Relaxed structures from a DFT study of an O vacancy near the interface of amorphous Al2O3 on amorphous InGa3Zn2O8

They can include metastable forms and reference structures, such as a clean host or a free molecule. Learned potentials proposed many of the starting structures, and made any amorphous part.

A periodic cell (Al52Ga30In10O157Zn20, charge +2), relaxed in r2SCAN:
269
Lattice="11 0 0 0 11 0 0 0 25.3497" pbc="T T T"
Ga 8.356 3.893 0.223
O 7.852 9.373 0.22
O 0.264 9.897 0.275
In 2.501 3.905 0.437
Zn 7.533 0.316 0.717
Zn 3.582 0.692 0.688
O 5.603 7.191 0.72
Ga 9.571 9.086 0.922
Ga 5.532 5.22 0.953
Ga 3.438 7.34 0.98
O 8.943 5.454 1.149
O 5.778 3.179 1.21
O 3.678 5.469 1.153
In 10.975 6.187 1.241
O 1.513 7.722 1.179
O 8.976 2.814 1.606
O 2.97 2.297 1.687
Zn 10.921 2.868 1.68
O 3.281 10.116 1.732
O 0.354 0.986 1.752
Zn 1.436 9.692 1.883
O 8.972 10.549 2.146
O 6.263 0.349 2.205
O 0.78 4.459 2.322
O 9.861 7.793 2.323
Ga 6.039 2.098 2.632
Zn 8.296 6.408 2.749
O 6.016 5.5 2.786
O 3.933 7.827 2.757
Ga 10.284 0.39 3.143
O 7.258 8.003 3.099
Zn 8.684 3.7 3.248
Ga 5.622 7.282 3.289
Ga 3.867 9.879 3.439
Ga 2.812 2.018 3.467
In 7.296 10.013 3.486
O 0.366 9.833 3.584
O 7.287 2.476 3.943
O 4.64 2.555 3.873
Zn 4.781 4.589 3.904
O 0.941 6.719 3.862
Ga 10.701 8.071 3.956
Ga 1.25 4.819 4.07
O 2.889 0.356 4.155
O 10.021 1.855 4.288
O 8.736 5.252 4.298
Zn 2.795 7.131 4.275
O 5.423 9.782 4.414
O 1.743 2.946 4.608
O 3.102 5.21 4.667
O 2.953 8.898 5.014
O 8.646 10.697 4.971
O 5.172 7.213 5.129
Zn 1.592 10.307 5.069
Ga 8.322 1.552 5.206
Ga 5.46 2.466 5.571
O 5.905 4.263 5.643
O 10.108 8.067 5.67
Zn 10.731 2.925 5.847
O 0.532 4.726 5.835
Ga 4.611 8.836 5.938
O 6.652 1.186 6.112
In 7.848 4.981 6.199
Zn 4.854 5.88 6.412
O 8.783 2.87 6.525
In 2.468 3.937 6.507
Zn 10.788 6.373 6.617
In 9.177 9.629 6.731
O 4.009 2.409 6.757
O 0.742 10.37 6.752
O 4.525 10.442 6.983
O 7.156 9.229 7.286
Ga 6.299 10.836 7.324
Zn 1.838 0.743 7.481
O 0.998 2.501 7.481
O 9.233 5.728 7.487
O 1.397 7.081 7.483
O 6.373 6.008 7.649
O 4.297 8.034 7.744
O 3.687 5.103 7.756
Ga 0.954 8.793 7.785
O 9.021 0.324 8.125
Ga 4.485 1.94 8.477
In 8.072 2.22 8.514
O 10.203 8.86 8.46
O 6.146 1.142 8.7
Zn 2.959 6.751 8.681
Ga 3.925 9.747 8.662
In 6.25 7.828 8.77
O 3.176 0.74 8.887
Ga 5.495 4.848 8.936
O 2.144 9.412 9.015
O 7.16 3.992 9.132
Ga 0.388 2.711 9.226
Zn 8.803 5.144 9.25
O 9.697 3.236 9.661
O 4.522 3.324 9.671
O 5.476 9.648 9.697
O 4.901 6.323 9.942
Ga 9.568 7.908 9.883
Ga 9.624 10.968 9.858
O 0.251 0.971 10.022
O 1.558 3.963 9.957
O 7.856 7.279 9.962
O 10.144 6.234 10.344
Zn 1.908 10.988 10.252
Zn 6.297 0.201 10.568
O 8.188 1.004 10.582
O 2.236 7.008 10.656
Ga 3.117 3.394 10.835
O 9.815 9.462 10.975
In 0.863 5.535 11.158
O 2.909 9.967 11.489
O 2.526 1.821 11.565
In 9.182 2.537 11.709
Zn 7.95 6.32 11.741
Ga 4.479 6.425 11.736
Ga 2.263 8.369 11.939
O 3.513 4.747 12.043
O 5.358 1.037 12.053
O 8.425 4.469 12.195
O 6.152 6.848 12.406
Ga 0.942 1.487 12.541
O 0.229 3.228 12.507
Zn 3.644 0.364 12.563
O 10.22 0.836 12.736
Ga 9.861 9.168 12.833
O 3.593 7.545 12.961
O 8.557 7.84 12.972
O 0.68 8.443 13.028
O 0.361 5.769 13.17
Ga 6.266 1.805 13.4
Ga 6.779 8.208 13.537
O 1.926 0.409 13.647
O 8.103 2.089 13.649
O 6.078 3.636 13.574
Zn 4.25 4.119 13.676
Al 7.823 4.127 13.822
O 6.636 10.014 13.769
Al 10.98 4.246 13.905
Al 0.665 7.127 14.237
Ga 9.428 0.849 14.548
O 9.704 9.968 14.487
O 9.449 4.083 14.71
O 7.475 5.632 14.779
Al 3.761 7.518 14.799
O 4.235 5.673 14.944
O 5.563 1.326 15.098
O 2.104 6.744 15.107
O 5.773 7.614 15.086
O 3.352 9.343 15.055
Al 1.985 10.496 15.142
O 3.345 3.299 15.332
O 1.066 4.119 15.309
Al 6.499 10.793 15.312
O 10.361 7.237 15.393
Al 5.875 5.802 15.62
O 10.609 1.955 15.716
Al 2.626 5.08 15.675
Al 8.779 6.453 15.748
O 8.084 0.337 15.933
Al 1.488 2.452 15.918
Al 9.964 8.962 16.008
O 0.693 9.655 16.044
O 2.306 0.933 16.114
Al 4.819 2.634 16.137
O 8.284 8.17 16.119
Al 9.63 3.44 16.421
O 5.805 4.107 16.437
O 5.749 9.771 16.508
Al 4.075 9.349 16.712
Al 6.62 8.2 16.759
O 4.006 7.613 16.895
O 8.025 2.804 16.992
O 8.955 5.127 16.962
O 6.668 6.348 17.2
Al 7.271 4.404 17.406
O 2.558 5.252 17.439
Al 7.973 1.133 17.518
O 4.368 1.931 17.659
O 1.598 2.624 17.748
O 2.939 10.165 17.662
Al 1.194 9.612 17.78
Al 2.762 0.986 17.952
O 10.346 3.422 18.123
Al 2.88 6.92 18.063
O 10.251 9.114 18.092
O 1.437 7.919 18.184
O 6.563 0.55 18.361
Al 1.315 4.342 18.408
O 9.439 0.807 18.457
O 6.906 8.512 18.49
O 0.982 0.237 18.569
Al 10.976 1.8 18.579
O 0.184 5.684 18.557
Al 9.511 5.034 18.942
Al 10.814 7.406 18.94
Al 7.307 6.814 18.96
O 7.555 4.759 19.11
O 9.062 6.841 19.056
Al 5.201 1.526 19.226
Al 9.539 10.243 19.346
Al 6.427 9.993 19.482
O 4.732 9.336 19.59
O 3.444 0.936 19.683
O 3.52 6.733 19.679
O 6.031 2.874 20.141
O 1.999 4.231 20.075
O 6.014 6.417 20.109
O 8.057 10.131 20.228
O 0.56 1.919 20.252
Al 1.083 0.156 20.484
O 5.739 0.426 20.645
Al 6.199 4.67 20.554
Al 4.953 7.82 20.572
O 2.17 9.728 20.577
O 9.864 4.673 20.657
O 0.251 7.476 20.652
Al 3.856 10.455 20.683
Al 3.035 5.505 20.831
O 10.536 10.329 20.76
Al 1.403 3.027 21.274
O 4.443 4.587 21.4
O 6.33 8.671 21.44
Al 6.64 1.772 21.505
Al 0.112 5.814 21.542
Al 1.784 8.146 21.524
O 3.669 8.152 21.838
O 1.872 6.252 21.911
Al 7.698 9.594 21.888
O 8.323 2.336 21.96
O 7.257 4.865 22.035
Al 8.935 4.19 22.134
O 1.091 0.413 22.27
O 2.771 2.438 22.27
O 0.501 3.996 22.394
O 3.974 10.897 22.495
Al 10.702 10.186 22.592
Al 4.208 3.387 22.687
O 9.175 9.057 22.709
O 7.174 0.118 22.834
O 9.839 6.024 22.757
O 5.691 2.441 22.856
O 0.889 8.828 23.024
Al 2.56 0.812 23.061
Al 6.646 5.757 23.449
O 5.074 6.382 23.412
Al 8.532 1.386 23.472
Al 9.315 7.47 23.544
Al 4.273 7.896 23.457
Al 5.445 10.803 23.527
O 10.023 0.48 23.87
O 9.313 3.736 23.928
O 7.64 7.118 24.021
Al 0.078 3.969 24.073
O 5.475 9.121 24.081
O 4.097 3.484 24.443
O 2.954 8.024 24.617
O 2.143 0.544 24.711
Al 5.749 2.584 24.782
O 6.689 4.578 24.831
Al 1.12 8.39 24.774
O 5.164 0.849 24.915
O 7.571 1.913 24.875
O 0.958 5.172 24.995
O 10.332 7.701 24.983
O 0.557 2.598 25.079
Al 6.644 8.195 25.059
Al 0.435 0.753 25.235

A periodic cell (Al52Ga30In10O157Zn20), relaxed in r2SCAN:
269
Lattice="11 0 0 0 11 0 0 0 25.3497" pbc="T T T"
Ga 8.372 3.923 0.234
O 7.891 9.408 0.196
O 0.304 9.925 0.271
In 2.513 3.908 0.468
O 5.585 7.194 0.645
Zn 7.63 0.376 0.735
Zn 3.643 0.663 0.706
Ga 9.602 9.104 0.921
Ga 5.538 5.237 0.964
Ga 3.461 7.36 0.994
O 3.686 5.482 1.148
O 8.982 5.475 1.126
O 5.804 3.203 1.202
O 1.537 7.749 1.185
In 0.021 6.202 1.285
O 8.987 2.817 1.589
O 3.022 2.277 1.668
Zn 10.921 2.854 1.722
O 3.324 10.056 1.693
O 0.383 0.98 1.784
Zn 1.457 9.729 1.908
O 6.271 0.344 2.145
O 9.002 10.572 2.112
O 0.844 4.43 2.284
O 9.867 7.807 2.307
Ga 6.028 2.085 2.612
Zn 8.308 6.395 2.744
O 6.012 5.508 2.785
O 3.955 7.796 2.777
O 7.251 8 3.01
Ga 10.291 0.366 3.188
Zn 8.712 3.638 3.287
Ga 2.824 1.984 3.447
Ga 5.641 7.275 3.362
Ga 3.871 9.814 3.427
In 7.291 10.008 3.445
O 0.389 9.818 3.596
O 0.937 6.684 3.778
O 7.289 2.429 3.906
O 4.642 2.514 3.857
Zn 4.784 4.557 3.903
Ga 10.716 8.056 3.944
O 2.879 0.3 4.087
Ga 1.276 4.775 4.054
O 9.994 1.883 4.256
O 8.717 5.234 4.274
Zn 2.775 7.105 4.289
O 5.435 9.717 4.381
O 1.755 2.92 4.561
O 3.104 5.199 4.658
O 8.692 10.671 4.885
O 2.97 8.865 5.016
Zn 1.636 10.309 5.117
Ga 8.29 1.505 5.195
O 5.214 7.171 5.175
Ga 5.435 2.407 5.579
O 5.88 4.209 5.605
O 10.043 7.968 5.614
O 0.503 4.686 5.781
Zn 10.667 2.907 5.864
Ga 4.64 8.799 5.965
O 6.624 1.095 6.069
In 7.807 4.972 6.178
Zn 4.812 5.804 6.417
O 8.714 2.852 6.485
In 2.417 3.85 6.523
Zn 10.74 6.301 6.585
O 3.981 2.364 6.733
In 9.098 9.528 6.666
O 0.619 10.267 6.7
O 4.51 10.393 6.993
O 7.053 9.102 7.169
O 0.917 2.457 7.424
O 1.356 7.002 7.436
Ga 6.301 10.769 7.355
O 9.192 5.7 7.486
O 6.342 5.903 7.645
Zn 1.554 0.627 7.652
O 4.24 7.969 7.746
Ga 0.88 8.705 7.746
O 3.655 5.023 7.762
O 8.79 0.197 8.051
In 7.979 2.183 8.447
O 10.123 8.768 8.409
Ga 4.376 1.854 8.454
Zn 2.901 6.67 8.642
O 6.064 1.107 8.675
In 6.206 7.744 8.749
Ga 3.854 9.694 8.662
O 3.076 0.661 8.906
Ga 5.442 4.742 8.954
O 2.055 9.334 8.979
Ga 0.331 2.669 9.2
O 7.108 3.926 9.236
Zn 8.749 5.102 9.242
O 9.617 3.188 9.523
O 0.178 0.819 9.721
O 4.463 3.205 9.701
O 5.452 9.595 9.655
Ga 9.553 7.778 9.831
Ga 9.511 10.878 9.774
O 1.581 3.865 9.863
O 4.927 6.248 9.934
O 7.832 7.147 9.936
Zn 1.788 10.913 10.294
O 10.18 6.152 10.378
Zn 6.216 0.179 10.532
O 8.103 0.937 10.534
O 2.333 6.847 10.705
Ga 3.046 3.242 10.858
O 9.754 9.353 10.923
In 0.845 5.332 11.213
O 2.926 9.827 11.364
In 9.016 2.595 11.546
Ga 4.272 6.44 11.644
O 2.332 1.744 11.68
Zn 7.688 6.252 11.708
Ga 2.186 8.297 11.898
O 3.44 4.676 12.018
O 5.195 0.957 12.056
O 10.962 3.308 12.111
O 8.228 4.465 12.243
O 5.96 6.996 12.366
Zn 3.469 0.252 12.522
O 10.022 0.892 12.634
Ga 9.853 8.876 12.708
Ga 0.802 1.451 12.805
O 0.593 8.134 12.92
O 3.439 7.487 13.041
O 8.446 7.709 12.997
Ga 5.992 1.913 13.336
O 0.682 5.432 13.381
O 7.841 2.053 13.509
Ga 6.729 8.283 13.489
O 1.763 10.995 13.535
Zn 4.15 4.34 13.701
O 5.944 3.708 13.763
Al 10.974 3.891 13.784
O 6.901 10.171 13.836
Al 7.784 4.051 13.89
Ga 8.773 0.426 13.975
Al 0.702 6.936 14.237
O 9.725 9.853 14.279
O 0.811 2.458 14.401
O 9.483 3.908 14.721
O 7.487 5.599 14.833
Al 3.719 7.563 14.832
O 5.458 1.406 15.122
O 4.208 5.767 15.08
O 5.811 7.693 15.083
O 3.348 9.351 15.133
Al 1.962 10.504 15.173
O 2.065 6.836 15.295
O 10.336 7.252 15.278
Al 6.441 10.94 15.376
O 3.278 3.495 15.476
Al 5.885 5.861 15.666
Al 8.737 6.577 15.696
Al 9.995 8.985 15.816
O 8.096 0.425 15.856
Al 1.738 2.61 15.895
Al 2.555 5.219 15.899
O 2.337 0.972 16.089
O 0.821 4.286 16.087
O 8.323 8.289 16.111
O 0.624 9.731 16.104
Al 4.825 2.76 16.169
Al 9.921 3.899 16.486
O 5.852 4.174 16.532
O 5.734 9.85 16.514
Al 6.639 8.292 16.747
Al 4.072 9.394 16.771
O 8.258 2.958 16.943
O 9.028 5.35 16.97
O 4.101 7.676 17.009
O 6.735 6.454 17.193
Al 8.088 1.279 17.434
Al 7.39 4.474 17.385
O 2.682 5.346 17.638
O 4.375 2.001 17.661
O 2.916 10.21 17.69
O 1.639 2.589 17.805
Al 1.157 9.651 17.851
Al 2.769 1.026 17.975
O 10.42 3.505 18.213
Al 2.961 7.024 18.183
O 1.491 7.972 18.242
O 6.654 0.688 18.284
O 10.332 9.155 18.276
O 9.512 0.877 18.417
Al 1.279 4.408 18.353
O 6.959 8.621 18.465
O 1 0.281 18.642
O 0.175 5.779 18.598
Al 0.043 1.872 18.659
Al 7.343 6.927 18.963
Al 10.847 7.492 19.027
O 7.633 4.822 19.098
Al 9.53 5.152 19.07
Al 5.246 1.611 19.207
O 9.076 6.935 19.196
Al 6.481 10.118 19.425
Al 9.581 10.335 19.387
O 4.809 9.397 19.618
O 3.507 0.973 19.684
O 3.566 6.848 19.802
O 6.083 2.952 20.121
O 1.972 4.313 20.082
O 6.053 6.479 20.085
O 8.08 10.197 20.229
O 0.583 1.964 20.331
Al 1.101 0.201 20.544
Al 6.233 4.738 20.547
O 5.827 0.508 20.59
Al 5.013 7.884 20.641
O 2.188 9.775 20.589
O 9.921 4.708 20.728
O 0.315 7.505 20.73
Al 3.876 10.489 20.689
Al 3.055 5.543 20.849
O 10.533 10.43 20.833
Al 1.441 3.103 21.296
O 4.471 4.614 21.368
Al 6.684 1.842 21.491
O 6.391 8.676 21.512
Al 0.184 5.849 21.626
Al 1.843 8.196 21.574
O 3.714 8.297 21.884
Al 7.742 9.641 21.892
O 8.361 2.391 21.957
O 7.286 4.923 22.032
O 1.949 6.302 21.982
Al 8.958 4.248 22.174
O 1.148 0.438 22.32
O 2.81 2.486 22.266
O 0.574 4.063 22.446
O 4.039 10.979 22.474
Al 10.735 10.23 22.646
Al 4.242 3.442 22.684
O 9.208 9.092 22.725
O 7.209 0.167 22.825
O 5.731 2.507 22.837
O 9.863 6.055 22.797
Al 2.621 0.868 23.085
O 0.927 8.871 23.051
O 5.093 6.424 23.307
Al 8.569 1.442 23.474
Al 6.66 5.804 23.453
Al 4.308 7.939 23.488
Al 5.493 10.842 23.527
Al 9.332 7.508 23.57
O 10.048 0.523 23.886
O 9.344 3.744 23.935
O 7.656 7.153 24.036
Al 0.107 3.993 24.112
O 5.497 9.171 24.108
O 4.12 3.533 24.436
O 2.976 8.033 24.623
O 2.193 0.581 24.727
Al 5.769 2.627 24.777
O 6.705 4.611 24.82
Al 1.15 8.412 24.797
O 5.171 0.904 24.881
O 7.588 1.951 24.863
O 0.981 5.204 25.013
O 10.363 7.732 24.989
O 0.584 2.614 25.101
Al 6.67 8.238 25.078
Al 0.486 0.775 25.267

A periodic cell (Al52Ga30In10O157Zn20, charge +2), relaxed in r2SCAN:
269
Lattice="11 0 0 0 11 0 0 0 25.3497" pbc="T T T"
Ga 8.372 3.908 0.239
O 7.884 9.402 0.222
O 0.298 9.924 0.288
In 2.526 3.911 0.455
Zn 7.593 0.355 0.726
Zn 3.635 0.673 0.691
O 5.606 7.205 0.698
Ga 9.6 9.103 0.928
Ga 5.549 5.241 0.964
Ga 3.461 7.355 0.998
O 5.815 3.198 1.213
O 3.696 5.48 1.168
O 8.973 5.46 1.157
O 1.535 7.742 1.196
In 0.005 6.203 1.262
O 8.983 2.812 1.616
O 3.018 2.287 1.674
Zn 10.923 2.875 1.698
O 3.318 10.091 1.723
O 0.389 1 1.776
Zn 1.463 9.71 1.904
O 8.994 10.563 2.145
O 6.271 0.341 2.173
O 0.816 4.452 2.31
O 9.869 7.801 2.321
Ga 6.031 2.084 2.619
O 6.016 5.503 2.799
Zn 8.311 6.398 2.757
O 3.95 7.815 2.785
O 7.263 7.99 3.096
Ga 10.308 0.381 3.153
Zn 8.673 3.662 3.277
Ga 5.633 7.272 3.349
Ga 2.817 1.989 3.446
Ga 3.872 9.844 3.446
In 7.288 10.004 3.46
O 0.383 9.826 3.596
O 0.94 6.698 3.845
O 7.274 2.427 3.947
O 4.64 2.524 3.864
Zn 4.772 4.559 3.888
Ga 10.714 8.066 3.952
O 2.882 0.324 4.128
Ga 1.266 4.793 4.067
O 10.004 1.833 4.295
O 8.719 5.228 4.302
Zn 2.786 7.114 4.29
O 5.427 9.755 4.421
O 1.75 2.923 4.575
O 3.106 5.194 4.678
O 2.949 8.879 5.032
O 8.629 10.655 4.956
Zn 1.613 10.32 5.106
Ga 8.304 1.5 5.211
O 5.178 7.191 5.173
Ga 5.461 2.425 5.564
O 5.887 4.228 5.617
O 10.064 7.994 5.638
Zn 10.694 2.897 5.849
O 0.517 4.679 5.812
Ga 4.606 8.81 5.969
O 6.642 1.144 6.141
In 7.807 4.964 6.193
Zn 4.807 5.818 6.406
O 8.747 2.842 6.509
In 2.44 3.847 6.503
Zn 10.742 6.304 6.58
O 4.011 2.379 6.738
In 9.102 9.536 6.695
O 0.615 10.284 6.704
O 4.494 10.398 7.018
O 7.071 9.131 7.237
O 0.945 2.447 7.444
Ga 6.277 10.776 7.351
O 9.191 5.706 7.487
O 1.355 7.004 7.451
O 6.328 5.931 7.647
Zn 1.581 0.611 7.659
Ga 0.881 8.708 7.729
O 3.656 5.026 7.759
O 4.231 7.979 7.773
O 8.853 0.211 8.092
O 10.132 8.757 8.412
Ga 4.395 1.864 8.453
In 7.991 2.164 8.452
O 6.069 1.098 8.7
Zn 2.891 6.662 8.656
Ga 3.852 9.694 8.689
In 6.195 7.753 8.763
O 3.083 0.694 8.919
Ga 5.431 4.755 8.932
O 2.039 9.387 8.952
Ga 0.337 2.675 9.199
O 7.102 3.921 9.155
Zn 8.745 5.099 9.237
O 9.625 3.186 9.546
O 4.463 3.221 9.694
O 5.446 9.597 9.686
O 0.19 0.844 9.767
Ga 9.549 7.783 9.832
Ga 9.532 10.902 9.818
O 1.565 3.876 9.886
O 4.915 6.245 9.94
O 7.83 7.155 9.93
Zn 1.807 10.942 10.307
O 10.167 6.153 10.37
Zn 6.223 0.185 10.538
O 8.113 0.958 10.542
O 2.283 6.831 10.691
Ga 3.049 3.257 10.853
O 9.755 9.364 10.92
In 0.809 5.321 11.243
O 2.935 9.813 11.331
In 9.075 2.591 11.583
O 2.356 1.752 11.67
Zn 7.718 6.263 11.713
Ga 4.306 6.428 11.662
Ga 2.194 8.284 11.88
O 5.205 0.959 12.048
O 3.462 4.67 12.018
O 0.001 3.313 12.191
O 8.238 4.461 12.2
O 5.989 6.993 12.361
Zn 3.491 0.233 12.507
O 10.047 0.846 12.595
Ga 9.869 8.913 12.724
Ga 0.815 1.451 12.8
O 0.597 8.152 12.895
O 3.461 7.49 13.01
O 8.464 7.739 12.96
Ga 6.025 1.897 13.329
O 0.663 5.464 13.358
O 7.874 2.034 13.465
Ga 6.751 8.28 13.499
O 1.798 10.986 13.498
O 5.972 3.699 13.701
Zn 4.178 4.329 13.702
O 6.906 10.169 13.816
Al 0.052 3.905 13.914
Al 7.799 4.075 13.861
Ga 8.805 0.434 13.986
Al 0.694 6.964 14.232
O 9.737 9.862 14.307
O 0.771 2.352 14.429
O 9.465 3.889 14.702
O 7.496 5.625 14.792
Al 3.734 7.567 14.819
O 4.216 5.766 15.049
O 5.473 1.406 15.095
O 5.811 7.697 15.065
O 3.38 9.357 15.103
Al 1.996 10.51 15.148
O 2.077 6.848 15.257
O 10.34 7.272 15.284
O 3.291 3.487 15.428
Al 6.451 10.932 15.365
Al 5.893 5.868 15.645
Al 8.739 6.59 15.693
O 8.1 0.445 15.836
Al 1.759 2.589 15.869
O 0.807 4.289 15.874
Al 2.543 5.22 15.854
Al 10.009 9 15.883
O 2.402 0.969 16.064
O 8.315 8.299 16.094
O 0.664 9.74 16.071
Al 4.833 2.756 16.153
Al 9.88 3.884 16.468
O 5.863 4.175 16.486
O 5.747 9.847 16.503
Al 6.645 8.29 16.748
Al 4.085 9.389 16.755
O 8.248 2.964 16.946
O 9.024 5.351 16.951
O 4.093 7.665 16.977
O 6.736 6.45 17.175
Al 8.086 1.283 17.43
Al 7.379 4.485 17.382
O 2.643 5.335 17.595
O 4.393 2.015 17.651
O 2.939 10.208 17.678
O 1.649 2.612 17.751
Al 1.185 9.659 17.817
Al 2.795 1.028 17.956
O 10.448 3.507 18.164
Al 2.952 7.014 18.159
O 1.488 7.977 18.22
O 10.315 9.16 18.178
O 6.657 0.686 18.274
O 9.521 0.876 18.391
Al 1.298 4.401 18.404
O 6.958 8.614 18.463
O 1.017 0.287 18.606
Al 0.051 1.867 18.626
O 0.184 5.771 18.588
Al 7.347 6.923 18.966
Al 10.855 7.492 19
O 7.636 4.839 19.09
Al 9.531 5.162 19.059
Al 5.258 1.621 19.202
O 9.087 6.946 19.169
Al 6.484 10.117 19.422
Al 9.583 10.325 19.35
O 4.81 9.402 19.607
O 3.515 0.986 19.667
O 3.564 6.833 19.775
O 6.09 2.961 20.122
O 1.994 4.303 20.093
O 6.053 6.481 20.086
O 8.09 10.197 20.213
O 0.6 1.97 20.294
Al 1.113 0.202 20.517
O 5.83 0.513 20.586
Al 6.233 4.744 20.558
Al 5.012 7.89 20.625
O 2.207 9.783 20.582
O 9.921 4.712 20.713
O 0.32 7.515 20.704
Al 3.891 10.508 20.676
O 10.552 10.407 20.788
Al 3.065 5.552 20.858
Al 1.441 3.09 21.3
O 4.479 4.627 21.389
Al 6.689 1.848 21.492
O 6.389 8.685 21.5
Al 0.18 5.858 21.609
Al 1.845 8.2 21.561
O 3.716 8.264 21.877
Al 7.746 9.642 21.878
O 8.367 2.392 21.967
O 7.292 4.926 22.037
O 1.939 6.303 21.974
Al 8.967 4.25 22.174
O 1.14 0.45 22.295
O 2.813 2.484 22.272
O 0.56 4.054 22.436
O 4.041 10.973 22.47
Al 10.739 10.229 22.617
Al 4.247 3.438 22.69
O 9.213 9.096 22.713
O 7.214 0.162 22.825
O 5.736 2.502 22.845
O 9.868 6.062 22.786
O 0.931 8.877 23.046
Al 2.615 0.858 23.071
O 5.096 6.419 23.373
Al 8.568 1.425 23.473
Al 6.669 5.8 23.462
Al 4.304 7.935 23.487
Al 5.494 10.836 23.524
Al 9.335 7.513 23.56
O 10.056 0.517 23.881
O 9.346 3.766 23.948
O 7.664 7.152 24.042
Al 0.11 3.994 24.106
O 5.495 9.165 24.111
O 4.129 3.524 24.445
O 2.978 8.04 24.636
O 2.188 0.57 24.716
Al 5.778 2.621 24.78
O 6.71 4.608 24.834
Al 1.15 8.416 24.793
O 5.19 0.891 24.895
O 7.601 1.947 24.873
O 0.989 5.199 25.017
O 10.361 7.732 24.992
O 0.588 2.617 25.1
Al 6.667 8.231 25.077
Al 0.481 0.774 25.253
